Relaxed structures: P-62m Pt2Ge(10-10) on P63/mmc Co(0001)

2 cells of Pt2Ge(10-10) on 9 of Co(0001), with [0001] along [11-20]; the film is strained by +4.3% and −4.5% in the plane and +0.8% along its normal. The learned potential PET-MAD placed the film on the substrate, for up to three pairs of terminations. DFT then relaxed up to 6 Å on each side of the interface, with the rest of the substrate held and the rest of the film rigid, and the same atoms of each slab alone.

The interface (54 Co, 12 Ge and 24 Pt atoms), relaxed in r2SCAN+rVV10:
90
Lattice="7.3988 0 0 -3.6994 6.4075 0 0 0 35.84" pbc="T T F"
Co 0 1.424 6.937
Co 2.466 1.424 6.937
Co 4.933 1.424 6.937
Co -1.233 3.56 6.937
Co 1.233 3.56 6.937
Co 3.699 3.56 6.937
Co -2.466 5.696 6.937
Co 0 5.696 6.937
Co 2.466 5.696 6.937
Co 1.233 0.712 8.939
Co 3.699 0.712 8.939
Co 6.166 0.712 8.939
Co 0 2.848 8.939
Co 2.466 2.848 8.939
Co 4.933 2.848 8.939
Co -1.233 4.984 8.939
Co 1.233 4.984 8.939
Co 3.699 4.984 8.939
Co 0 1.424 10.94
Co 2.466 1.424 10.94
Co 4.933 1.424 10.94
Co -1.233 3.56 10.94
Co 1.233 3.56 10.94
Co 3.699 3.56 10.94
Co -2.466 5.696 10.94
Co 0 5.696 10.94
Co 2.466 5.696 10.94
Co 1.236 0.719 12.916
Co 3.702 0.71 12.902
Co 6.169 0.719 12.913
Co 0.003 2.845 12.884
Co 2.465 2.845 12.925
Co 4.941 2.844 12.925
Co -1.224 4.973 12.914
Co 1.228 4.973 12.912
Co 3.703 4.981 12.881
Co 3.697 3.547 14.931
Co -2.448 5.69 14.901
Co 2.44 5.688 14.891
Co -0.002 1.408 14.974
Co 2.494 1.411 15.021
Co 4.899 1.407 15.012
Co -1.221 3.531 14.969
Co 1.213 3.526 14.969
Co -0.007 5.704 14.994
Co 1.211 4.945 16.849
Co 3.692 5.049 16.755
Co 1.263 0.696 16.891
Co 6.135 0.693 16.881
Co 2.459 2.871 16.929
Co 4.952 2.856 16.919
Co -1.219 4.936 16.875
Co 3.699 0.708 17.209
Co 0.002 2.72 17.16
Pt 3.768 3.932 18.992
Ge 2.027 5.789 19.047
Pt 0.04 4.286 19.086
Ge -1.915 5.825 19.073
Pt 5.644 1.827 19.173
Pt 1.788 1.859 19.174
Pt 0.042 0.122 20.82
Pt 3.75 0.117 20.829
Ge 3.727 2.536 21.033
Ge 0.019 2.592 20.974
Pt -1.855 4.324 21.245
Pt 1.895 4.314 21.239
Pt 1.858 1.565 22.512
Pt 5.578 1.57 22.518
Ge -1.071 5.759 23.021
Ge 2.619 5.756 23.032
Pt 0.117 3.634 23.387
Pt 3.817 3.642 23.401
Pt 0.126 0.753 24.657
Pt 3.825 0.753 24.657
Ge 1.973 2.652 24.796
Ge 5.672 2.652 24.796
Pt -1.72 4.984 25.315
Pt 1.979 4.984 25.315
Pt 1.98 1.317 26.757
Pt 5.679 1.317 26.757
Ge 0.131 5.886 26.892
Ge 3.831 5.886 26.892
Pt 0.133 3.453 27.326
Pt 3.832 3.453 27.326
Pt -1.717 5.278 28.521
Pt 1.982 5.278 28.521
Pt 0.131 1.049 28.869
Pt 3.831 1.049 28.869
Ge 1.982 2.794 28.957
Ge 5.681 2.794 28.957

The strained slab of P-62m Pt2Ge(10-10) alone (12 Ge and 24 Pt atoms), relaxed in r2SCAN+rVV10:
36
Lattice="7.3988 0 0 -3.6994 6.4075 0 0 0 23.04" pbc="T T F"
Ge -1.798 5.833 6.539
Ge 1.901 5.834 6.539
Pt 0.042 4.142 6.607
Pt 3.741 4.143 6.607
Pt 1.871 1.893 6.959
Pt 5.571 1.893 6.958
Pt 0.046 0.076 8.269
Pt 3.746 0.076 8.269
Ge 0.018 2.566 8.527
Ge 3.718 2.566 8.526
Pt -1.837 4.361 8.808
Pt 1.863 4.36 8.808
Pt 1.867 1.565 10.056
Pt 5.566 1.565 10.056
Ge -0.994 5.777 10.554
Ge 2.705 5.776 10.554
Pt 0.12 3.632 10.924
Pt 3.82 3.632 10.924
Pt 0.139 0.779 12.194
Pt 3.838 0.779 12.194
Ge 1.986 2.678 12.333
Ge 5.685 2.678 12.333
Pt -1.707 5.01 12.852
Pt 1.992 5.01 12.852
Pt 1.993 1.343 14.294
Pt 5.692 1.343 14.294
Ge 0.145 5.912 14.429
Ge 3.844 5.912 14.429
Pt 0.146 3.479 14.863
Pt 3.845 3.479 14.863
Pt -1.704 5.304 16.058
Pt 1.995 5.304 16.058
Pt 0.145 1.075 16.406
Pt 3.844 1.075 16.406
Ge 1.995 2.82 16.494
Ge 5.695 2.82 16.494
